Relaxed structures from a DFT study of the reaction SiH2* → SiH* + H* (decomposition of an adsorbed fragment; the group's H moves to a surface Si atom that is two bonds from its site) bridging the two atoms of one dimer (Si and Si) on otherwise clean Si(001)-2×1, strained by +1.5% in its plane

They can include metastable forms and reference structures, such as a clean host or a free molecule. Learned potentials proposed many of the starting structures, and made any amorphous part.

A slab (H34Si113), relaxed in r2SCAN+rVV10 with the first 64 atoms held:
147
Lattice="15.6054 0 0 0 15.6054 0 0 0 25" pbc="T T F"
H 1.951 0.807 6
H 5.852 0.807 6
H 9.753 0.807 6
H 13.655 0.807 6
H 1.951 3.094 6
H 5.852 3.094 6
H 9.753 3.094 6
H 13.655 3.094 6
H 1.951 4.708 6
H 5.852 4.708 6
H 9.753 4.708 6
H 13.655 4.708 6
H 1.951 6.996 6
H 5.852 6.996 6
H 9.753 6.996 6
H 13.655 6.996 6
H 1.951 8.61 6
H 5.852 8.61 6
H 9.753 8.61 6
H 13.655 8.61 6
H 1.951 10.897 6
H 5.852 10.897 6
H 9.753 10.897 6
H 13.655 10.897 6
H 1.951 12.511 6
H 5.852 12.511 6
H 9.753 12.511 6
H 13.655 12.511 6
H 1.951 14.798 6
H 5.852 14.798 6
H 9.753 14.798 6
H 13.655 14.798 6
Si 1.951 1.951 6.955
Si 5.852 1.951 6.955
Si 9.753 1.951 6.955
Si 13.655 1.951 6.955
Si 1.951 5.852 6.955
Si 5.852 5.852 6.955
Si 9.753 5.852 6.955
Si 13.655 5.852 6.955
Si 1.951 9.753 6.955
Si 5.852 9.753 6.955
Si 9.753 9.753 6.955
Si 13.655 9.753 6.955
Si 1.951 13.655 6.955
Si 5.852 13.655 6.955
Si 9.753 13.655 6.955
Si 13.655 13.655 6.955
Si 0 1.951 8.3
Si 3.901 1.951 8.3
Si 7.803 1.951 8.3
Si 11.704 1.951 8.3
Si 0 5.852 8.3
Si 3.901 5.852 8.3
Si 7.803 5.852 8.3
Si 11.704 5.852 8.3
Si 0 9.753 8.3
Si 3.901 9.753 8.3
Si 7.803 9.753 8.3
Si 11.704 9.753 8.3
Si 0 13.655 8.3
Si 3.901 13.655 8.3
Si 7.803 13.655 8.3
Si 11.704 13.655 8.3
Si 3.959 0.002 9.634
Si 7.787 0 9.644
Si 15.584 0 9.646
Si 3.919 3.9 9.643
Si 7.75 3.906 9.648
Si 11.716 3.904 9.648
Si 15.548 3.898 9.632
Si 3.96 7.801 9.634
Si 7.783 7.801 9.643
Si 11.749 7.804 9.647
Si 15.588 7.802 9.642
Si 3.92 11.704 9.642
Si 7.755 11.703 9.643
Si 11.729 11.705 9.639
Si 15.548 11.706 9.634
Si 11.756 15.603 9.647
Si 1.981 0.001 10.877
Si 1.919 3.899 10.877
Si 9.727 3.919 10.91
Si 1.982 7.802 10.877
Si 9.768 7.812 10.902
Si 1.921 11.705 10.878
Si 9.742 11.701 10.884
Si 9.776 15.599 10.9
Si 5.872 0.005 11.077
Si 5.826 3.899 11.087
Si 13.636 3.889 11.073
Si 5.871 7.796 11.079
Si 13.677 7.803 11.081
Si 5.831 11.703 11.081
Si 13.639 11.711 11.079
Si 13.676 15.601 11.094
Si 1.95 1.95 12.186
Si 9.751 1.953 12.198
Si 1.954 5.85 12.183
Si 9.729 5.879 12.232
Si 1.953 9.753 12.184
Si 9.752 9.762 12.195
Si 9.778 13.64 12.197
Si 1.95 13.655 12.184
Si 5.849 1.948 12.484
Si 13.656 1.95 12.486
Si 5.848 5.845 12.482
Si 13.683 5.838 12.457
Si 5.846 9.748 12.468
Si 13.668 9.759 12.465
Si 5.838 13.663 12.466
Si 13.652 13.651 12.493
Si 3.784 1.848 13.714
Si 11.59 1.849 13.718
Si 0.117 2.05 13.715
Si 7.911 2.051 13.721
Si 0.125 5.743 13.711
Si 7.899 5.789 13.729
Si 11.635 5.875 13.693
Si 3.785 5.951 13.709
Si 3.788 9.648 13.708
Si 7.915 9.765 13.679
Si 11.603 9.765 13.675
Si 0.119 9.857 13.709
Si 0.117 13.551 13.711
Si 7.906 13.611 13.678
Si 11.583 13.703 13.719
Si 3.783 13.76 13.711
Si 8.831 0.019 14.434
Si 2.903 3.9 14.441
Si 10.68 3.879 14.449
Si 0.997 7.801 14.435
Si 2.908 11.703 14.434
Si 0.998 15.603 14.441
Si 8.468 7.796 14.837
Si 10.998 7.821 14.85
Si 10.96 11.713 14.823
Si 8.567 11.69 14.898
Si 3.229 0 15.129
Si 0.673 3.898 15.131
Si 8.459 3.914 15.093
Si 3.226 7.801 15.121
Si 0.68 11.703 15.123
Si 11.048 15.588 15.09
H 8.039 11.71 16.291
Si 9.728 7.804 16.793
H 9.737 6.298 16.962

A slab (H34Si113), relaxed in r2SCAN+rVV10 with the first 64 atoms held:
147
Lattice="15.6054 0 0 0 15.6054 0 0 0 25" pbc="T T F"
H 1.951 0.807 6
H 5.852 0.807 6
H 9.753 0.807 6
H 13.655 0.807 6
H 1.951 3.094 6
H 5.852 3.094 6
H 9.753 3.094 6
H 13.655 3.094 6
H 1.951 4.708 6
H 5.852 4.708 6
H 9.753 4.708 6
H 13.655 4.708 6
H 1.951 6.996 6
H 5.852 6.996 6
H 9.753 6.996 6
H 13.655 6.996 6
H 1.951 8.61 6
H 5.852 8.61 6
H 9.753 8.61 6
H 13.655 8.61 6
H 1.951 10.897 6
H 5.852 10.897 6
H 9.753 10.897 6
H 13.655 10.897 6
H 1.951 12.511 6
H 5.852 12.511 6
H 9.753 12.511 6
H 13.655 12.511 6
H 1.951 14.798 6
H 5.852 14.798 6
H 9.753 14.798 6
H 13.655 14.798 6
Si 1.951 1.951 6.955
Si 5.852 1.951 6.955
Si 9.753 1.951 6.955
Si 13.655 1.951 6.955
Si 1.951 5.852 6.955
Si 5.852 5.852 6.955
Si 9.753 5.852 6.955
Si 13.655 5.852 6.955
Si 1.951 9.753 6.955
Si 5.852 9.753 6.955
Si 9.753 9.753 6.955
Si 13.655 9.753 6.955
Si 1.951 13.655 6.955
Si 5.852 13.655 6.955
Si 9.753 13.655 6.955
Si 13.655 13.655 6.955
Si 0 1.951 8.3
Si 3.901 1.951 8.3
Si 7.803 1.951 8.3
Si 11.704 1.951 8.3
Si 0 5.852 8.3
Si 3.901 5.852 8.3
Si 7.803 5.852 8.3
Si 11.704 5.852 8.3
Si 0 9.753 8.3
Si 3.901 9.753 8.3
Si 7.803 9.753 8.3
Si 11.704 9.753 8.3
Si 0 13.655 8.3
Si 3.901 13.655 8.3
Si 7.803 13.655 8.3
Si 11.704 13.655 8.3
Si 3.962 0 9.636
Si 7.789 0.002 9.646
Si 11.76 0.004 9.644
Si 15.587 -0.001 9.644
Si 3.915 3.9 9.64
Si 7.749 3.902 9.641
Si 11.721 3.901 9.644
Si 15.546 3.899 9.633
Si 3.957 7.806 9.633
Si 7.787 7.802 9.647
Si 15.586 7.804 9.642
Si 3.92 11.706 9.643
Si 7.752 11.7 9.647
Si 11.723 11.702 9.644
Si 15.547 11.706 9.635
Si 11.748 7.799 9.651
Si 1.983 -0.001 10.877
Si 9.779 0.004 10.896
Si 1.918 3.9 10.877
Si 9.727 3.896 10.892
Si 1.98 7.805 10.877
Si 9.767 7.783 10.914
Si 1.92 11.706 10.878
Si 9.735 11.685 10.899
Si 5.877 0.002 11.082
Si 13.681 0.001 11.088
Si 5.826 3.902 11.076
Si 13.637 3.892 11.077
Si 5.868 7.818 11.075
Si 13.676 7.802 11.084
Si 5.828 11.711 11.085
Si 13.635 11.71 11.079
Si 1.951 1.95 12.184
Si 9.79 1.957 12.206
Si 9.764 5.827 12.224
Si 1.948 5.852 12.181
Si 9.735 9.729 12.224
Si 1.952 9.755 12.184
Si 9.759 13.647 12.193
Si 1.952 13.656 12.186
Si 13.655 1.949 12.485
Si 5.839 1.955 12.474
Si 13.668 5.844 12.464
Si 5.825 5.86 12.45
Si 5.85 9.766 12.479
Si 13.671 9.762 12.468
Si 5.853 13.663 12.484
Si 13.657 13.654 12.485
Si 3.781 1.849 13.713
Si 11.596 1.904 13.714
Si 7.9 2.024 13.707
Si 0.117 2.052 13.708
Si 0.117 5.75 13.707
Si 11.619 5.834 13.692
Si 7.865 5.885 13.69
Si 3.779 5.961 13.707
Si 3.786 9.657 13.707
Si 11.622 9.707 13.717
Si 7.905 9.832 13.719
Si 0.12 9.861 13.712
Si 0.118 13.555 13.713
Si 7.921 13.576 13.709
Si 3.786 13.761 13.714
Si 11.593 13.761 13.715
Si 0.999 0.002 14.44
Si 8.84 0.01 14.438
Si 2.907 3.906 14.436
Si 0.995 7.805 14.434
Si 2.905 11.708 14.438
Si 10.688 11.722 14.447
Si 8.631 3.967 14.807
Si 8.432 7.823 14.831
Si 11.033 3.887 14.881
Si 10.997 7.758 14.892
Si 3.229 0.002 15.13
Si 11.061 0.024 15.094
Si 0.679 3.902 15.117
Si 3.226 7.809 15.12
Si 0.675 11.708 15.128
Si 8.465 11.709 15.081
H 11.494 3.89 16.298
Si 9.677 7.598 16.799
H 9.711 9.089 17.088

A slab (H34Si113), relaxed in r2SCAN+rVV10 with the first 64 atoms held:
147
Lattice="15.6054 0 0 0 15.6054 0 0 0 25" pbc="T T F"
H 1.951 0.807 6
H 5.852 0.807 6
H 9.753 0.807 6
H 13.655 0.807 6
H 1.951 3.094 6
H 5.852 3.094 6
H 9.753 3.094 6
H 13.655 3.094 6
H 1.951 4.708 6
H 5.852 4.708 6
H 9.753 4.708 6
H 13.655 4.708 6
H 1.951 6.996 6
H 5.852 6.996 6
H 9.753 6.996 6
H 13.655 6.996 6
H 1.951 8.61 6
H 5.852 8.61 6
H 9.753 8.61 6
H 13.655 8.61 6
H 1.951 10.897 6
H 5.852 10.897 6
H 9.753 10.897 6
H 13.655 10.897 6
H 1.951 12.511 6
H 5.852 12.511 6
H 9.753 12.511 6
H 13.655 12.511 6
H 1.951 14.798 6
H 5.852 14.798 6
H 9.753 14.798 6
H 13.655 14.798 6
Si 1.951 1.951 6.955
Si 5.852 1.951 6.955
Si 9.753 1.951 6.955
Si 13.655 1.951 6.955
Si 1.951 5.852 6.955
Si 5.852 5.852 6.955
Si 9.753 5.852 6.955
Si 13.655 5.852 6.955
Si 1.951 9.753 6.955
Si 5.852 9.753 6.955
Si 9.753 9.753 6.955
Si 13.655 9.753 6.955
Si 1.951 13.655 6.955
Si 5.852 13.655 6.955
Si 9.753 13.655 6.955
Si 13.655 13.655 6.955
Si 0 1.951 8.3
Si 3.901 1.951 8.3
Si 7.803 1.951 8.3
Si 11.704 1.951 8.3
Si 0 5.852 8.3
Si 3.901 5.852 8.3
Si 7.803 5.852 8.3
Si 11.704 5.852 8.3
Si 0 9.753 8.3
Si 3.901 9.753 8.3
Si 7.803 9.753 8.3
Si 11.704 9.753 8.3
Si 0 13.655 8.3
Si 3.901 13.655 8.3
Si 7.803 13.655 8.3
Si 11.704 13.655 8.3
Si 3.961 -0.001 9.635
Si 7.789 0.001 9.645
Si 11.76 0.003 9.644
Si 15.586 0 9.645
Si 3.917 3.901 9.642
Si 7.749 3.902 9.641
Si 11.724 3.9 9.641
Si 15.546 3.899 9.634
Si 3.96 7.805 9.635
Si 7.786 7.803 9.645
Si 11.751 7.801 9.647
Si 15.587 7.803 9.643
Si 3.919 11.706 9.643
Si 7.751 11.7 9.648
Si 11.718 11.702 9.647
Si 15.548 11.707 9.633
Si 1.982 0 10.877
Si 9.78 0.005 10.895
Si 1.918 3.901 10.878
Si 9.732 3.898 10.884
Si 1.982 7.804 10.877
Si 9.771 7.79 10.905
Si 1.919 11.707 10.877
Si 9.73 11.686 10.907
Si 13.678 0.004 11.092
Si 5.828 3.903 11.08
Si 13.636 3.894 11.079
Si 5.872 7.812 11.08
Si 13.676 7.802 11.083
Si 5.826 11.709 11.086
Si 13.635 11.715 11.075
Si 5.875 15.603 11.079
Si 1.949 1.95 12.186
Si 9.785 1.959 12.197
Si 9.755 5.837 12.197
Si 1.949 5.852 12.184
Si 9.733 9.727 12.231
Si 1.953 9.755 12.182
Si 1.951 13.656 12.185
Si 9.757 13.651 12.195
Si 5.836 1.948 12.469
Si 13.648 1.952 12.492
Si 13.662 5.845 12.469
Si 5.838 5.857 12.465
Si 5.848 9.764 12.481
Si 13.679 9.767 12.459
Si 5.849 13.66 12.485
Si 13.656 13.656 12.487
Si 3.78 1.847 13.714
Si 11.579 1.904 13.719
Si 7.903 1.999 13.687
Si 0.114 2.054 13.711
Si 0.116 5.747 13.709
Si 11.594 5.829 13.678
Si 7.903 5.851 13.678
Si 3.782 5.96 13.709
Si 3.784 9.655 13.709
Si 11.632 9.726 13.701
Si 7.9 9.825 13.725
Si 0.124 9.862 13.71
Si 0.118 13.554 13.714
Si 7.917 13.563 13.713
Si 3.783 13.761 13.715
Si 11.59 13.765 13.721
Si 0.998 0.003 14.439
Si 2.905 3.905 14.435
Si 0.995 7.803 14.433
Si 2.903 11.708 14.439
Si 10.685 11.73 14.449
Si 8.838 15.595 14.438
Si 8.6 3.924 14.845
Si 8.459 7.816 14.832
Si 11.002 3.885 14.89
Si 10.995 7.776 14.858
Si 3.227 0.001 15.133
Si 11.055 0.024 15.102
Si 0.678 3.901 15.124
Si 3.224 7.808 15.123
Si 0.674 11.707 15.131
Si 8.464 11.701 15.083
H 11.496 3.911 16.296
Si 9.714 7.786 16.794
H 9.734 9.29 16.976
